Relaxed surfaces of CaCu2Zn3 (P6/mmm)

Miller indices refer to the conventional cell with roughly a = 5.3 Å, c = 4.2 Å. A slab's termination, or an adsorbate's site, needn't be the most stable one. Unless it was free, the lattice is the bulk crystal's, which may come from another functional.

A (10-10) slab with O added as an adsorbate (Ca4Cu8OZn12), relaxed in RPBE with the first 12 atoms held:
25
Lattice="4.1911 5.3726 0 -4.1911 5.3726 0 0 0 22.7746" pbc="T T F"
Cu 0 2.686 6.557
Cu 0 8.059 6.557
Zn -2.096 4.013 7.003
Zn 2.096 4.013 7.003
Zn -2.096 6.732 7.003
Zn 2.096 6.732 7.003
Cu 0 0 7.618
Cu 0 5.373 7.618
Ca 0 2.686 9.362
Zn -2.096 5.373 9.362
Zn 2.096 5.373 9.362
Ca 0 8.059 9.362
Cu -0.004 0.01 11.018
Cu -0.003 5.382 11.023
Zn -2.1 3.948 11.532
Zn 2.092 4.039 11.606
Zn -2.1 6.707 11.618
Zn 2.092 6.677 11.838
Cu 0.012 2.638 12.405
Cu -0.021 8.005 12.407
Zn 2.09 2.853 13.927
Zn -2.104 2.743 14.036
Ca -3.998 5.326 14.121
Ca -0.211 5.326 14.124
O -2.105 4.547 14.79

A (10-10) slab with O added as an adsorbate (Ca4Cu8OZn12), relaxed in RPBE with the first 12 atoms held:
25
Lattice="4.1911 5.3726 0 -4.1911 5.3726 0 0 0 22.7746" pbc="T T F"
Cu 0 2.686 6.557
Cu 0 8.059 6.557
Zn -2.096 4.013 7.003
Zn 2.096 4.013 7.003
Zn -2.096 6.732 7.003
Zn 2.096 6.732 7.003
Cu 0 0 7.618
Cu 0 5.373 7.618
Ca 0 2.686 9.362
Zn -2.096 5.373 9.362
Zn 2.096 5.373 9.362
Ca 0 8.059 9.362
Cu -4.185 5.373 11.016
Cu -0.007 5.373 11.016
Zn 2.096 3.992 11.557
Zn 2.096 6.753 11.557
Zn -2.096 4.042 11.706
Zn -2.096 6.703 11.706
Cu 0 2.686 12.433
Cu 0 8.059 12.433
Zn 2.096 2.798 13.995
Zn 2.096 7.948 13.995
Ca 0.082 5.373 14.119
Ca 4.109 5.373 14.119
O 2.096 5.373 14.685
